Relaxed structures: Ta2Fe6B

One point defect at a time was put into Ta2Fe6B: B vacancy; Ta-on-Fe antisite; Fe-on-Ta antisite. The perfect cell has 36 atoms. Its lattice was held, and the atoms relaxed.

Ta2Fe6B (Fm-3m), spin-polarized, relaxed in PBEsol:
{"group": "Fm-3m", "cell": {"a": 7.352}, "sites": [["B", "4a", 0, 0, 0], ["Fe", "24e", 0, 0, 0.263], ["Ta", "8c", 0.25, 0.25, 0.25]]}

Ta2Fe6B (Fm-3m), spin-polarized, relaxed in r2SCAN (doubtful):
{"group": "Fm-3m", "cell": {"a": 7.481}, "sites": [["B", "4a", 0, 0, 0], ["Fe", "24e", 0, 0, 0.2591], ["Ta", "8c", 0.25, 0.25, 0.25]]}

A neutral B vacancy in Ta2Fe6B (Fm-3m), 36-atom cell, spin-polarized, relaxed in PBEsol:
{"group": "Pm-3m", "cell": {"a": 7.352}, "sites": [["B", "3c", 0, 0.5, 0.5], ["Fe", "6e", 0, 0, 0.2469], ["Fe", "6f", 0.2634, 0.5, 0.5], ["Fe", "12h", 0, 0.2365, 0.5], ["Ta", "8g", 0.2493, 0.2493, 0.2493]]}

A neutral B vacancy in Ta2Fe6B (Fm-3m), 36-atom cell, spin-polarized, relaxed in r2SCAN (doubtful):
{"group": "Pm-3m", "cell": {"a": 7.481}, "sites": [["B", "3c", 0, 0.5, 0.5], ["Fe", "6e", 0, 0, 0.2447], ["Fe", "6f", 0.2589, 0.5, 0.5], ["Fe", "12h", 0, 0.2403, 0.5], ["Ta", "8g", 0.2593, 0.2593, 0.2593]]}

A neutral Ta-on-Fe antisite in Ta2Fe6B (Fm-3m), 36-atom cell, spin-polarized, relaxed in PBEsol:
{"group": "P4mm", "cell": {"a": 7.352, "c": 7.352}, "sites": [["B", "1a", 0, 0, 0.0049], ["B", "1b", 0.5, 0.5, 0.0295], ["B", "2c", 0, 0.5, 0.4993], ["Fe", "1a", 0, 0, 0.2629], ["Fe", "1a", 0, 0, 0.7399], ["Fe", "1b", 0.5, 0.5, 0.2814], ["Fe", "2c", 0, 0.5, 0.2345], ["Fe", "2c", 0, 0.5, 0.7635], ["Fe", "4e", 0, 0.2384, 0.495], ["Fe", "4e", 0, 0.2621, 0.0029], ["Fe", "4f", 0.2361, 0.5, 0.996], ["Fe", "4f", 0.255, 0.5, 0.4982], ["Ta", "1b", 0.5, 0.5, 0.7238], ["Ta", "4d", 0.2347, 0.2347, 0.7495], ["Ta", "4d", 0.2507, 0.2507, 0.2492]]}
